Relaxed structures: R-3c Al2O3(0001) on Pnnm FeSe2(001)

4 cells of Al2O3(0001) on 3 of FeSe2(001), with [1-210] along [100]; the film is strained by +4.8% and +0.4% in the plane and −1.1% along its normal. The learned potential PET-MAD placed the film on the substrate, for up to three pairs of terminations. DFT then relaxed up to 6 Å on each side of the interface, with the rest of the substrate held and the rest of the film rigid, and the same atoms of each slab alone.

The interface (64 Al, 39 Fe, 96 O and 78 Se atoms), relaxed in r2SCAN+rVV10:
277
Lattice="4.7704 0 0 0 17.2348 0 0 0 53.76" pbc="T T F"
Se 0.958 2.055 7.207
Se 3.812 3.684 7.2
Se 0.958 7.8 7.207
Se 3.812 9.429 7.2
Se 0.958 13.545 7.207
Se 3.812 15.174 7.2
Fe 0 5.743 7.495
Fe 0 11.488 7.495
Fe 0 17.233 7.495
Fe 2.387 2.871 8.989
Fe 2.387 8.616 8.989
Fe 2.387 14.361 8.989
Se 3.379 0.778 9.056
Se 1.393 4.964 9.053
Se 3.379 6.523 9.056
Se 1.393 10.709 9.053
Se 3.379 12.268 9.056
Se 1.393 16.454 9.053
Fe 0.003 -0.001 10.802
Se 1.018 2.126 10.786
Se 3.751 3.62 10.786
Fe 0.003 5.744 10.802
Se 1.018 7.871 10.786
Se 3.751 9.364 10.786
Fe 0.003 11.489 10.802
Se 1.018 13.616 10.786
Se 3.751 15.109 10.786
Se 3.403 0.75 12.579
Fe 2.385 2.873 12.579
Se 1.367 4.995 12.579
Se 3.403 6.495 12.579
Fe 2.385 8.617 12.579
Se 1.367 10.74 12.579
Se 3.403 12.24 12.579
Fe 2.385 14.362 12.579
Se 1.367 16.485 12.579
Fe 0 0 14.365
Se 1.018 2.122 14.365
Se 3.752 3.623 14.365
Fe 0 5.745 14.365
Se 1.018 7.867 14.365
Se 3.752 9.368 14.365
Fe 0 11.49 14.365
Se 1.018 13.612 14.365
Se 3.752 15.113 14.365
Se 3.403 0.75 16.151
Fe 2.385 2.873 16.151
Se 1.367 4.995 16.151
Se 3.403 6.495 16.151
Fe 2.385 8.617 16.151
Se 1.367 10.74 16.151
Se 3.403 12.24 16.151
Fe 2.385 14.362 16.151
Se 1.367 16.485 16.151
Fe 0 0 17.936
Se 1.018 2.122 17.936
Se 3.752 3.623 17.936
Fe 0 5.745 17.936
Se 1.018 7.867 17.936
Se 3.752 9.368 17.936
Fe 0 11.49 17.936
Se 1.018 13.612 17.936
Se 3.752 15.113 17.936
Se 3.403 0.75 19.722
Fe 2.385 2.873 19.722
Se 1.367 4.995 19.722
Se 3.403 6.495 19.722
Fe 2.385 8.617 19.722
Se 1.367 10.74 19.722
Se 3.403 12.24 19.722
Fe 2.385 14.362 19.722
Se 1.367 16.485 19.722
Fe 0 0 21.508
Se 1.018 2.122 21.508
Se 3.752 3.623 21.508
Fe 0 5.745 21.508
Se 1.018 7.867 21.508
Se 3.752 9.368 21.508
Fe 0 11.49 21.508
Se 1.018 13.612 21.508
Se 3.752 15.113 21.508
Se 3.403 0.75 23.294
Fe 2.385 2.873 23.294
Se 1.367 4.995 23.294
Se 3.403 6.495 23.294
Fe 2.385 8.617 23.294
Se 1.367 10.74 23.294
Se 3.403 12.24 23.294
Fe 2.385 14.362 23.294
Se 1.367 16.485 23.294
Se 1.017 2.116 25.078
Se 3.744 3.612 25.086
Fe 4.765 5.739 25.073
Se 1.019 7.864 25.088
Se 3.745 9.361 25.085
Fe 4.768 11.483 25.058
Se 1.02 13.613 25.076
Se 3.748 15.104 25.079
Fe 4.769 17.231 25.059
Se 3.391 0.736 26.824
Se 1.349 4.964 26.84
Se 3.396 6.492 26.841
Se 1.373 10.726 26.82
Se 3.406 12.263 26.823
Se 1.355 16.447 26.828
Fe 2.358 2.85 26.877
Fe 2.406 8.617 26.886
Fe 2.381 14.356 26.865
Fe 0.006 11.494 28.426
Fe 4.766 17.219 28.445
Fe 4.744 5.71 28.488
Se 3.8 3.586 28.638
Se 0.917 7.819 28.628
Se 0.991 2.056 28.651
Se 3.767 9.421 28.678
Se 0.971 13.598 28.657
Se 3.797 15.103 28.678
Al 3.352 3.229 31.068
Al 0.989 7.49 31.09
O 0.191 5.973 31.418
O 0.14 0.413 31.46
O 2.598 1.724 31.497
O 2.508 4.669 31.521
O 2.651 7.489 31.532
O 2.591 10.21 31.522
O 0.236 11.795 31.535
O 2.539 13.28 31.51
O 0.241 14.595 31.536
O 2.635 16.192 31.55
O 0.244 3.266 31.553
O 0.137 8.914 31.582
Al 3.29 11.757 31.857
Al 0.93 16.16 31.895
Al 3.368 14.7 32.248
Al 0.985 1.822 32.315
Al 3.382 6.037 32.344
Al 0.986 10.3 32.323
Al 3.385 0.393 32.544
Al 0.994 13.224 32.534
Al 0.999 4.619 32.616
Al 3.365 8.831 32.603
O 1.936 11.722 33.488
O 4.324 16.03 33.501
O 1.773 0.358 33.582
O 4.331 1.731 33.642
O 1.76 3.042 33.639
O 4.159 4.736 33.637
O 1.927 6.028 33.639
O 4.143 7.349 33.63
O 4.356 10.406 33.643
O 4.185 13.296 33.634
O 1.992 14.721 33.631
O 1.777 9.031 33.673
Al 3.423 3.191 34.448
Al 1.032 7.454 34.457
Al 3.455 11.794 34.55
Al 1.072 16.133 34.555
Al 1.026 1.744 34.94
Al 3.427 14.605 34.926
Al 3.414 6.011 34.951
Al 1.034 10.257 34.965
O 0.307 0.153 35.777
O 2.693 1.839 35.796
O 0.113 3.151 35.787
O 2.692 4.462 35.777
O 0.308 6.148 35.796
O 2.498 7.46 35.787
O 0.307 8.771 35.777
O 2.693 10.456 35.796
O 0.113 11.768 35.787
O 2.692 13.079 35.777
O 0.308 14.765 35.796
O 2.498 16.077 35.787
Al 3.421 0.292 36.6
Al 1.036 4.601 36.6
Al 3.421 8.909 36.6
Al 1.036 13.218 36.6
Al 3.434 3.135 37.11
Al 1.049 7.444 37.11
Al 3.434 11.752 37.11
Al 1.049 16.061 37.11
O 1.973 0.278 37.923
O 4.164 1.589 37.914
O 1.776 3.275 37.931
O 4.358 4.586 37.923
O 1.779 5.898 37.914
O 4.162 7.583 37.931
O 1.973 8.895 37.923
O 4.164 10.207 37.914
O 1.776 11.892 37.931
O 4.358 13.204 37.923
O 1.779 14.515 37.914
O 4.162 16.201 37.931
Al 1.05 1.728 38.736
Al 3.435 6.037 38.736
Al 1.05 10.346 38.736
Al 3.435 14.655 38.736
Al 3.422 0.263 39.245
Al 1.037 4.572 39.245
Al 3.422 8.881 39.245
Al 1.037 13.189 39.245
O 0.307 3.026 40.049
O 2.692 7.334 40.049
O 0.307 11.643 40.049
O 2.692 15.952 40.049
O 0.308 0.403 40.067
O 2.498 1.714 40.059
O 2.693 4.711 40.067
O 0.113 6.023 40.059
O 0.308 9.02 40.067
O 2.498 10.332 40.059
O 2.693 13.329 40.067
O 0.113 14.641 40.059
Al 3.421 3.165 40.871
Al 1.036 7.473 40.871
Al 3.421 11.782 40.871
Al 1.036 16.091 40.871
Al 1.049 1.699 41.382
Al 3.434 6.007 41.382
Al 1.049 10.316 41.382
Al 3.434 14.625 41.382
O 1.779 0.153 42.186
O 4.162 1.838 42.203
O 1.973 3.15 42.194
O 4.164 4.462 42.186
O 1.776 6.147 42.203
O 4.358 7.459 42.194
O 1.779 8.77 42.186
O 4.162 10.456 42.203
O 1.973 11.768 42.194
O 4.164 13.079 42.186
O 1.776 14.764 42.203
O 4.358 16.076 42.194
Al 3.437 0.29 43.018
Al 1.052 4.599 43.018
Al 3.437 8.908 43.018
Al 1.052 13.217 43.018
Al 3.424 3.125 43.488
Al 1.038 7.434 43.488
Al 3.424 11.742 43.488
Al 1.038 16.051 43.488
O 0.135 0.254 44.342
O 2.684 1.6 44.342
O 2.52 4.562 44.342
O 0.299 5.909 44.342
O 0.135 8.871 44.342
O 2.684 10.218 44.342
O 2.52 13.18 44.342
O 0.299 14.526 44.342
O 0.279 3.244 44.377
O 2.665 7.553 44.377
O 0.279 11.861 44.377
O 2.665 16.17 44.377
Al 1.065 1.704 45.35
Al 3.45 6.013 45.35
Al 1.065 10.321 45.35
Al 3.45 14.63 45.35
Al 3.454 0.254 45.626
Al 1.069 4.563 45.626
Al 3.454 8.872 45.626
Al 1.069 13.18 45.626
O 1.854 0.357 46.476
O 4.312 1.644 46.455
O 1.784 3.094 46.456
O 4.24 4.665 46.476
O 1.927 5.953 46.455
O 4.169 7.402 46.456
O 1.854 8.974 46.476
O 4.312 10.261 46.455
O 1.784 11.711 46.456
O 4.24 13.283 46.476
O 1.927 14.57 46.455
O 4.169 16.02 46.456
Al 3.485 3.135 46.592
Al 1.099 7.443 46.592
Al 3.485 11.752 46.592
Al 1.099 16.061 46.592

The strained slab of R-3c Al2O3(0001) alone (64 Al and 96 O atoms), relaxed in r2SCAN+rVV10:
160
Lattice="4.7704 0 0 0 17.2348 0 0 0 28.8" pbc="T T F"
O 0.118 0.308 6.93
O 2.575 1.591 6.912
Al 3.33 3.123 6.864
O 0.262 3.163 6.936
O 2.503 4.617 6.931
O 0.19 5.899 6.912
Al 0.945 7.432 6.864
O 2.647 7.472 6.936
O 0.118 8.925 6.931
O 2.575 10.208 6.912
Al 3.33 11.741 6.864
O 0.263 11.781 6.936
O 2.503 13.234 6.93
O 0.19 14.517 6.912
Al 0.945 16.05 6.864
O 2.647 16.089 6.936
Al 0.977 1.694 7.754
Al 3.362 6.003 7.754
Al 0.977 10.311 7.754
Al 3.362 14.62 7.754
Al 3.367 0.245 8.028
Al 0.982 4.554 8.028
Al 3.367 8.863 8.028
Al 0.982 13.171 8.028
O 1.75 0.348 9.048
O 1.776 3.012 9.013
O 4.135 4.657 9.047
O 1.919 6.005 9.049
O 4.161 7.321 9.012
O 1.749 8.965 9.047
O 4.304 10.313 9.049
O 1.776 11.629 9.012
O 4.135 13.274 9.047
O 1.919 14.622 9.05
O 4.161 15.938 9.012
O 4.304 1.695 9.05
Al 3.399 3.132 9.911
Al 1.013 7.441 9.911
Al 3.399 11.749 9.911
Al 1.013 16.058 9.911
Al 1.001 1.655 10.367
Al 3.386 5.964 10.367
Al 1.001 10.273 10.367
Al 3.386 14.581 10.367
O 0.273 0.109 11.19
O 2.66 1.794 11.208
O 0.079 3.106 11.2
O 2.658 4.417 11.19
O 0.274 6.103 11.208
O 2.464 7.415 11.2
O 0.273 8.726 11.19
O 2.66 10.412 11.208
O 0.079 11.724 11.2
O 2.658 13.035 11.19
O 0.274 14.721 11.208
O 2.464 16.032 11.2
Al 3.388 0.247 12.012
Al 1.002 4.556 12.012
Al 3.388 8.865 12.012
Al 1.002 13.174 12.012
Al 3.4 3.09 12.523
Al 1.015 7.399 12.523
Al 3.4 11.708 12.523
Al 1.015 16.017 12.523
O 1.939 0.233 13.335
O 4.13 1.545 13.327
O 1.743 3.23 13.344
O 4.324 4.542 13.335
O 1.745 5.853 13.327
O 4.128 7.539 13.344
O 1.939 8.851 13.335
O 4.13 10.162 13.327
O 1.743 11.848 13.344
O 4.324 13.159 13.335
O 1.745 14.471 13.327
O 4.128 16.156 13.344
Al 1.016 1.684 14.149
Al 3.401 5.993 14.149
Al 1.016 10.301 14.149
Al 3.401 14.61 14.149
Al 3.388 0.219 14.658
Al 1.003 4.527 14.658
Al 3.388 8.836 14.658
Al 1.003 13.145 14.658
O 0.274 0.358 15.48
O 2.464 1.67 15.471
O 0.273 2.981 15.462
O 2.66 4.667 15.48
O 0.079 5.979 15.471
O 2.658 7.29 15.462
O 0.274 8.976 15.48
O 2.464 10.287 15.471
O 0.273 11.599 15.462
O 2.66 13.284 15.48
O 0.079 14.596 15.471
O 2.658 15.907 15.462
Al 3.388 3.12 16.284
Al 1.002 7.429 16.284
Al 3.388 11.737 16.284
Al 1.002 16.046 16.284
Al 1.015 1.654 16.794
Al 3.4 5.963 16.794
Al 1.015 10.272 16.794
Al 3.4 14.58 16.794
O 1.745 0.108 17.598
O 4.128 1.794 17.615
O 1.939 3.106 17.607
O 4.13 4.417 17.598
O 1.743 6.103 17.615
O 4.324 7.414 17.607
O 1.745 8.726 17.598
O 4.128 10.411 17.615
O 1.939 11.723 17.607
O 4.13 13.034 17.598
O 1.743 14.72 17.615
O 4.324 16.032 17.607
Al 3.404 0.246 18.431
Al 1.018 4.555 18.431
Al 3.404 8.863 18.431
Al 1.018 13.172 18.431
Al 3.39 3.08 18.9
Al 1.005 7.389 18.9
Al 3.39 11.698 18.9
Al 1.005 16.006 18.9
O 0.101 0.209 19.755
O 2.65 1.556 19.755
O 0.246 3.199 19.789
O 2.486 4.518 19.755
O 0.265 5.864 19.755
O 2.631 7.508 19.789
O 0.101 8.827 19.755
O 2.65 10.173 19.755
O 0.246 11.817 19.789
O 2.486 13.135 19.755
O 0.265 14.482 19.755
O 2.631 16.126 19.789
Al 1.032 1.659 20.763
Al 3.417 5.968 20.763
Al 1.032 10.277 20.763
Al 3.417 14.585 20.763
Al 3.42 0.21 21.039
Al 1.035 4.519 21.039
Al 3.42 8.827 21.039
Al 1.035 13.136 21.039
O 1.821 0.312 21.888
O 4.279 1.599 21.868
O 1.75 3.049 21.869
O 4.206 4.621 21.888
O 1.893 5.908 21.868
O 4.135 7.358 21.869
O 1.821 8.93 21.888
O 4.279 10.217 21.868
O 1.75 11.666 21.869
O 4.206 13.238 21.888
O 1.893 14.526 21.868
O 4.135 15.975 21.869
Al 3.451 3.09 22.005
Al 1.066 7.399 22.005
Al 3.451 11.707 22.005
Al 1.066 16.016 22.005
